Relaxed structures: GeI2 on PbFI

In the stack, the two sheets are strained by up to about 3% to share a cell.

The stack (F22Ge12I46Pb22), relaxed in r2SCAN+rVV10:
102
Lattice="12.9415 0 0 -4.0895 14.5813 0 0 0 27.4255" pbc="T T F"
I 4.52 0.664 6.969
I 0.619 1.989 6.969
I 9.658 3.315 6.968
I 5.758 4.641 6.969
I 1.857 5.966 6.969
I -2.045 7.292 6.968
I 6.995 8.617 6.969
I 3.095 9.943 6.968
I -0.807 11.269 6.969
I 8.233 12.594 6.969
I 4.332 13.919 6.969
Pb 10.992 0.665 8.6
Pb 7.09 1.99 8.599
Pb 3.187 3.315 8.6
Pb -0.713 4.641 8.599
Pb 8.328 5.966 8.6
Pb 4.425 7.291 8.6
Pb 0.524 8.616 8.6
Pb 9.565 9.942 8.601
Pb 5.663 11.268 8.599
Pb 1.762 12.594 8.6
Pb -2.139 13.92 8.601
F 6.47 0.001 10.059
F 12.939 0.001 10.065
F 2.572 1.329 10.058
F 9.039 1.326 10.071
F 5.139 2.653 10.072
F 11.608 2.653 10.059
F 1.237 3.979 10.065
F 7.706 3.978 10.058
F 3.81 5.306 10.062
F 10.278 5.305 10.069
F -0.093 6.624 10.058
F 6.377 6.627 10.074
F 2.478 7.958 10.072
F 8.944 7.956 10.059
F -1.424 9.276 10.067
F 5.045 9.277 10.061
F 1.146 10.602 10.055
F 7.613 10.605 10.066
F -2.759 11.932 10.056
F 3.713 11.931 10.072
F -0.187 13.257 10.068
F 6.28 13.259 10.059
Pb 4.523 0.669 11.525
Pb 0.617 1.994 11.529
Pb 9.662 3.314 11.531
Pb 5.757 4.641 11.53
Pb 1.856 5.965 11.531
Pb -2.043 7.286 11.526
Pb 6.991 8.614 11.525
Pb 3.094 9.94 11.527
Pb -0.804 11.267 11.52
Pb 8.229 12.596 11.523
Pb 4.334 13.921 11.528
I 0.527 8.598 13.145
I 9.578 9.945 13.108
I 1.748 12.58 13.149
I -2.152 13.929 13.114
I 10.988 0.677 13.163
I 7.081 1.984 13.173
I 3.177 3.32 13.161
I -0.71 4.636 13.165
I 8.343 5.963 13.156
I 4.434 7.295 13.175
I 5.671 11.28 13.162
I 0.364 2.613 16.918
I 4.684 2.615 16.942
I 8.999 2.63 16.924
I -1.748 6.281 16.925
I 2.563 6.262 16.921
I 6.869 6.27 16.947
I 4.776 9.899 16.942
I 7.004 13.541 16.938
I 2.702 13.572 16.95
I 0.469 9.933 16.952
I 9.086 9.911 16.986
I -1.613 13.547 16.98
Ge 0.311 0.169 18.678
Ge 4.628 0.164 18.679
Ge 8.924 0.157 18.678
Ge 2.526 3.813 18.669
Ge 6.837 3.807 18.672
Ge 11.136 3.802 18.671
Ge 0.415 7.45 18.676
Ge 4.745 7.459 18.67
Ge 9.057 7.454 18.678
Ge -1.667 11.102 18.686
Ge 2.628 11.095 18.682
Ge 6.955 11.106 18.68
I 2.474 1.365 20.407
I 6.792 1.366 20.408
I 11.106 1.372 20.405
I 0.376 5.014 20.403
I 4.687 5.004 20.406
I 9.003 5.005 20.407
I -1.731 8.649 20.411
I 2.579 8.659 20.407
I 6.895 8.65 20.41
I 0.484 12.3 20.412
I 4.794 12.309 20.409
I 9.108 12.302 20.411
